Relaxed structures from a DFT study of the gas-phase oxidative addition MoCp2 + NH3 → MoH(NH2)Cp2

They can include metastable forms and fragments. Learned potentials proposed many of the starting structures.

A free molecule (10 C, 13 H, 1 Mo and 1 N atoms, singlet), relaxed in ωB97X-D3(BJ):
25
pbc="F F F"
Mo 0.198 0.038 -0.019
C -0.65 -1.794 1.079
H -1.055 -1.785 2.089
C -1.369 -1.547 -0.144
H -2.431 -1.327 -0.214
C -0.479 -1.723 -1.247
H -0.724 -1.651 -2.304
C 0.789 -2.103 -0.703
H 1.689 -2.32 -1.273
C 0.666 -2.159 0.704
H 1.481 -2.369 1.392
C 0.192 2.374 0.457
H 0.937 2.771 1.141
C -1.041 1.801 0.838
H -1.478 1.814 1.835
C -1.645 1.282 -0.362
H -2.64 0.852 -0.431
C -0.755 1.498 -1.455
H -0.933 1.261 -2.501
C 0.395 2.173 -0.926
H 1.266 2.492 -1.493
H 1.511 0.096 -1.037
N 1.775 0.322 1.305
H 2.687 -0.001 1.014
H 1.615 0.007 2.253
